Relaxed surfaces of Cu2MgSiSeS3 (Cm)

Miller indices refer to the conventional cell with roughly a = 7.8 Å, b = 7.7 Å, c = 6.5 Å, beta = 126.1°. A slab's termination, or an adsorbate's site, needn't be the most stable one. Unless it was free, the lattice is the bulk crystal's, which may come from another functional.

A (130) slab (10 Cu, 5 Mg, 15 S, 5 Se and 5 Si atoms), relaxed in r2SCAN with the first 13 atoms held:
40
Lattice="6.4407 0 0 0.4208 10.1118 0 0 0 25.7851" pbc="T T F"
Si 1.316 5.851 11.26
S 3.377 6.41 11.491
Cu 2.287 2.1 11.916
S 4.417 2.846 12.331
Mg 3.502 8.683 12.429
Se 5.914 9.504 12.769
Cu 4.574 5.062 12.905
S 0.263 5.884 13.137
Si 5.47 1.498 13.638
S 1.089 2.057 13.869
Cu 0.421 7.859 14.294
S 2.55 8.605 14.709
Mg 1.215 4.33 14.807
S 2.35 1.4 7.369
Se 3.918 8.173 7.82
Cu 0.385 0.938 8.038
S 4.302 4.659 8.197
Cu 2.572 3.324 8.491
Mg 2.421 6.254 8.526
Si 3.189 0.053 8.799
S 5.167 0.779 9.334
Cu 4.796 6.507 9.514
S 0.468 7.179 9.827
Mg 5.122 3.193 9.961
Se 1.203 3.734 10.39
Cu 0.482 9.417 10.49
S 2.177 0.109 10.729
Se 3.632 5.131 15.135
Cu 2.217 0.699 15.42
S 4.462 1.458 15.53
Si 3.515 7.228 16.127
S 5.649 7.69 16.299
Mg 6.471 9.946 16.471
Cu 4.253 3.41 16.803
S 0.241 4.088 17.076
Cu 0.716 6.254 17.191
Se 1.606 0.674 17.808
Si 1.864 2.894 17.802
S 2.541 7.299 17.921
S 3.409 3.621 18.867

A (31-1) slab (10 Cu, 5 Mg, 15 S, 5 Se and 5 Si atoms), relaxed in r2SCAN with the first 14 atoms held:
40
Lattice="6.4693 0 0 -0.4693 10.0418 0 0 0 25.8037" pbc="T T F"
Mg 6.122 4.926 10.921
S 4.892 9.222 11.104
Cu 0.618 8.693 11.491
S -0.068 2.687 11.928
Si 1.996 2.135 12.196
Se 0.774 6.526 12.592
Cu 3.05 5.673 12.75
S 1.987 0.135 12.992
Mg 3.788 9.25 13.305
S 3.027 3.504 13.488
Cu 5.223 2.975 13.876
S 4.068 7.011 14.312
Si 6.131 6.459 14.58
Se 5.378 0.808 14.976
S 4.136 4.235 6.888
Se 4.95 7.989 7.746
Si 5.679 3.535 7.975
S 5.912 1.459 8.068
Cu 0.367 6.881 8.581
S 0.805 4.729 8.725
Cu 3.353 4.283 8.983
Mg 1.364 0.463 9.154
S 1.82 8.313 9.524
Si 3.954 7.843 9.691
Se 3.038 2.134 10.176
Cu 5.365 1.345 10.33
S 3.862 5.849 10.608
Cu 0.677 9.984 15.161
S -0.197 4.448 15.345
Mg 2.22 3.869 15.82
S 0.531 7.803 15.991
Cu 2.69 7.23 16.274
S 2.305 1.447 16.456
Si 4.286 0.736 17.01
Cu 5.034 3.992 17.138
Mg 5.04 7.065 17.355
Cu 0.637 1.652 17.74
Se 3.171 5.301 17.736
S 3.525 8.867 17.837
S 5.139 2.1 18.408

A (13-1) slab (10 Cu, 5 Mg, 15 S, 5 Se and 5 Si atoms), relaxed in r2SCAN with the first 15 atoms held:
40
Lattice="6.5044 0 0 -0.4801 10.0272 0 0 0 25.9451" pbc="T T F"
Mg 5.186 8.776 10.922
S 4.375 2.889 11.061
Cu -0.002 2.27 11.661
Se 5.345 6.408 11.909
Si 1.03 5.825 12.152
S 0.199 0.201 12.631
Cu 1.846 9.367 12.649
S 1.018 3.843 12.979
Mg 3.338 3.081 13.296
S 2.047 7.221 13.436
Cu 4.174 6.603 14.036
Se 3.497 0.713 14.284
Si 5.686 0.13 14.527
Cu -0.002 3.672 15.023
S 4.375 4.534 15.006
Se 2.983 7.851 6.81
S 4.353 1.544 7.84
S 4.934 5.065 8.016
Si 4.626 7.134 7.999
Cu 6.125 0.411 8.475
S -0.269 8.344 8.703
Cu 2.333 7.84 9.083
Mg 0.364 4.311 9.246
Se 1.182 1.947 9.47
Si 3.442 1.463 9.666
Cu 4.201 5.025 10.202
S 2.002 5.829 10.242
S 2.861 9.513 10.61
S 5.299 8.176 15.357
Mg 1.228 7.719 15.772
S 6.412 1.554 15.949
Se 1.235 5.197 16.418
Mg 4.264 0.75 16.964
Cu 1.707 1.003 17.028
Si 3.354 4.478 16.956
Cu 3.947 7.834 17.097
S 2.136 9.04 17.616
S 3.117 2.621 17.945
Cu 6.089 5.482 17.886
S 4.076 5.929 18.346

A (22-3) slab (12 Cu, 6 Mg, 18 S, 6 Se and 6 Si atoms), relaxed in r2SCAN with the first 16 atoms held:
48
Lattice="5.4618 0 0 0.0914 15.126 0 0 0 23.9157" pbc="T T F"
Mg 4.19 8.292 10.935
S 0.184 10.278 10.922
S 5.396 14.077 10.909
Si 4.072 0.712 11.022
Cu 4.061 4.642 11.006
Se 5.362 2.587 11.132
S 0.181 6.301 11.111
Cu 4.26 12.093 11.111
S 2.865 0.73 12.797
S 2.615 4.528 12.784
Mg 1.501 13.87 12.81
Si 1.383 6.289 12.896
Cu 1.372 10.219 12.88
Cu 1.479 2.545 12.986
Se 2.673 8.164 13.006
S 2.954 11.878 12.985
Se 5.362 6.578 6.939
S 0.322 14.364 6.872
S 5.344 2.951 7.244
S 0.216 10.272 7.364
Mg 4.66 12.485 7.69
Cu 4.602 0.886 7.792
Cu 4.36 8.518 7.845
Si 4.603 4.768 7.944
Cu 1.162 14.245 8.943
Cu 1.116 6.465 9.004
Mg 1.49 2.644 9.07
S 2.821 4.791 9.069
S 2.536 8.403 9.072
Si 1.393 10.249 9.123
Se 2.621 12.17 9.249
S 2.87 0.667 9.256
S 0.175 6.366 14.652
S 5.345 10.076 14.655
S 0.091 2.3 14.828
Mg 4.176 4.435 14.755
Si 4.148 11.856 14.798
Cu 3.774 0.696 14.927
Se 5.367 13.81 14.85
Cu 4.07 8.101 15.062
Si 1.883 2.257 15.945
Cu 1.882 6.304 16.12
Mg 1.827 9.721 16.148
Cu 1.86 13.729 16.134
S 2.989 11.849 16.56
S 2.591 0.529 16.846
Se 2.68 4.147 16.818
S 3.018 7.918 17.032

A (11-1) slab (12 Cu, 6 Mg, 18 S, 6 Se and 6 Si atoms), relaxed in r2SCAN with the first 18 atoms held:
48
Lattice="6.4693 0 0 -1.9286 9.9351 0 0 0 28.778" pbc="T T F"
Mg 1.923 3.576 11.979
Mg 4.194 8.544 11.979
S -0.347 3.016 12.781
S 1.924 7.984 12.781
Cu 3.05 0.155 13.21
Cu 5.32 5.123 13.21
Se 3.044 4.732 13.984
Se -1.155 9.7 13.984
Si 6.131 1.691 14.477
Si 1.932 6.659 14.477
S 4.068 1.279 14.931
S -0.131 6.247 14.931
Cu 2.888 3.067 15.755
Cu -1.31 8.035 15.755
S 0.693 2.547 16.154
S 2.963 7.515 16.154
Mg -0.411 4.652 16.799
Mg 1.86 9.619 16.799
S 2.002 1.936 7.939
S 4.275 6.863 7.949
Mg 0.126 6.344 8.571
Cu 1.01 3.639 8.949
Se 5.147 3.661 8.872
Cu 3.544 8.705 8.948
Se 1.178 8.662 9.017
Si 1.997 0.711 9.58
Si 4.128 5.548 9.6
S 2.043 5.243 10.126
S -0.039 0.273 10.211
Cu 5.233 2.167 10.794
Cu 0.919 7.176 10.951
S 3.072 1.481 11.318
S -1.24 6.388 11.3
S 3.8 4.041 17.608
S -0.407 9.044 17.627
Cu 3.064 6.198 17.945
Cu 0.817 1.28 18.102
Se 4.981 0.778 18.786
Se 0.739 5.842 18.807
Si 3.802 2.631 19.314
Si -0.385 7.832 19.443
S 3.997 7.303 19.772
S 1.804 2.25 19.916
Cu 0.313 3.876 20.034
Cu 2.423 8.852 20.1
Mg 2.968 5.158 20.339
S 4.735 3.596 20.96
S 0.5 8.564 21.125

A (221) slab (12 Cu, 6 Mg, 18 S, 6 Se and 6 Si atoms), relaxed in r2SCAN with the first 16 atoms held:
48
Lattice="5.4618 0 0 0.0596 15.0167 0 0 0 23.9881" pbc="T T F"
Cu 1.288 0.931 10.937
S 5.305 2.713 10.96
Cu 1.471 8.55 11.043
S 0.16 13.989 10.977
Mg 1.41 4.621 11.071
Se 5.354 6.696 11.094
Si 1.367 12.217 11.084
S 0.166 10.433 11.163
Cu 4.045 10.412 12.825
S 2.6 12.194 12.849
Cu 4.168 3.014 12.931
S 2.857 8.453 12.865
Se 2.59 1.161 12.982
Si 4.064 6.681 12.972
Mg 4.166 14.102 12.959
S 2.863 4.897 13.051
S 5.269 13.796 6.927
S 0.183 6.441 7.05
Se 5.274 2.74 7.234
S 0.058 9.951 7.227
Mg 1.057 0.539 7.723
Cu 0.759 12.001 7.699
Cu 1.139 4.602 7.86
Si 0.884 8.175 7.923
Cu 4.329 6.496 8.902
Cu 4.432 14.061 8.988
S 2.942 4.576 9.127
S 2.64 8.167 9.085
Si 4.089 2.733 9.157
Mg 4.096 10.234 9.202
Se 2.635 12.289 9.206
S 2.921 0.93 9.288
S 0.16 2.967 14.738
S 5.278 6.599 14.725
Si 1.309 1.153 14.888
Mg 1.346 8.473 14.858
Se 5.4 10.716 14.856
S 0.227 14.323 14.924
Cu 1.53 4.934 14.968
Cu 1.739 12.468 14.99
Si 3.546 10.756 16.102
Cu 3.822 14.354 16.124
Mg 3.65 3.3 16.195
Cu 3.599 6.92 16.216
S 2.513 1.155 16.623
S 2.787 8.943 16.791
S 2.867 12.511 16.956
Se 2.409 5.19 17.166

A (001) slab (8 Cu, 4 Mg, 12 S, 4 Se and 4 Si atoms), relaxed in r2SCAN+rVV10 with the first 10 atoms held:
32
Lattice="5.448 0 0 -0.0052 5.448 0 0 0 34.9672" pbc="T T F"
Si 4.07 1.376 14.815
Mg 1.273 4.171 14.76
S 5.278 0.17 16.112
Se 2.783 2.663 16.178
Cu 1.209 1.361 17.484
Cu 4.083 4.238 17.484
S 0.075 2.936 18.689
S 2.507 5.37 18.689
Mg 3.963 1.484 19.922
Si 1.307 4.137 19.977
Cu 1.354 1.328 8.121
S 0.048 2.99 8.301
S 2.699 5.151 8.305
Mg 4.041 1.404 9.592
Si 1.378 4.065 9.62
S 2.572 2.853 10.944
Se 0.108 5.348 11.021
Cu 1.399 1.48 12.329
Cu 3.96 4.044 12.308
S 2.842 0.174 13.525
S 5.265 2.612 13.525
S 2.508 2.925 21.274
Se 0.025 5.428 21.339
Cu 3.892 4.122 22.63
Cu 1.321 1.552 22.669
S 2.783 0.244 23.846
S 5.183 2.701 23.853
Mg 1.26 4.197 25.117
Si 4.018 1.435 25.156
S 5.374 0.377 26.437
Se 2.598 2.514 26.617
Cu 4.011 4.231 26.724
